Relaxed structures: P21/m MoTe2(001) on Fm-3m ZrO2(111)

1 cell of MoTe2(001) on 2 of ZrO2(111), with [010] along [10-1]; the film is strained by +2.7% and −1.7% in the plane and −0.7% along its normal. The learned potential PET-MAD placed the film on the substrate, for up to three pairs of terminations. DFT then relaxed up to 6 Å on each side of the interface, with the rest of the substrate held and the rest of the film rigid, and the same atoms of each slab alone.

The interface (4 Mo, 28 O, 8 Te and 14 Zr atoms), relaxed in r2SCAN+rVV10:
54
Lattice="3.5926 0 0 0 6.2226 0 0 0 46.08" pbc="T T F"
O 0.003 2.074 6.8
O 1.799 5.186 6.8
Zr 1.795 3.103 7.594
Zr 3.591 6.214 7.594
O 1.798 1.035 8.334
O 0.002 4.146 8.334
O 1.797 3.109 9.742
O 0.001 6.221 9.742
Zr 1.792 1.035 10.488
Zr 3.588 4.146 10.488
O 0.001 2.072 11.216
O 1.797 5.184 11.216
O 1.796 1.037 12.686
O 0 4.148 12.686
Zr 0 2.074 13.42
Zr 1.796 5.186 13.42
O 0 0 14.153
O 1.796 3.111 14.153
O 0 2.074 15.62
O 1.796 5.186 15.62
Zr 0 0 16.353
Zr 1.796 3.111 16.353
O 1.796 1.037 17.086
O 0 4.148 17.086
O 0 0 18.553
O 1.796 3.111 18.553
Zr 1.796 1.037 19.287
Zr 0 4.148 19.287
O 0 2.074 20.02
O 1.796 5.186 20.02
O 1.796 1.083 21.525
O 0 4.108 21.468
Zr 0 2.093 22.217
Zr 1.796 5.179 22.236
O 0 6.157 22.919
O 1.796 3.183 23.025
O 0 1.994 24.329
O 1.796 5.294 24.439
Zr 3.591 0.032 25.081
Zr 1.797 3.093 25.162
O 0 4.069 25.847
O 1.797 1.142 25.953
Te 0.002 0.042 28.445
Te 1.798 3.213 28.989
Mo 1.798 5.665 30.354
Mo 0.002 1.692 30.567
Te 0.002 4.148 31.906
Te 1.798 1.085 32.501
Te 1.801 4.402 35.456
Te 3.591 1.251 36.062
Mo 0.002 5.016 37.398
Mo 1.803 2.774 37.604
Te 1.801 0.314 38.973
Te 0.006 3.394 39.545

The strained slab of P21/m MoTe2(001) alone (4 Mo and 8 Te atoms), relaxed in r2SCAN+rVV10:
12
Lattice="3.5926 0 0 0 6.2226 0 0 0 24" pbc="T T F"
Te 0.001 0.132 6.472
Te 1.797 3.285 7.064
Mo 1.797 5.752 8.4
Mo 0.001 1.758 8.631
Te 0.001 4.229 9.947
Te 1.797 1.16 10.562
Te 1.804 4.591 13.387
Te 0.002 1.44 13.993
Mo 0.005 5.205 15.329
Mo 1.806 2.963 15.535
Te 1.805 0.503 16.904
Te 0.009 3.584 17.476
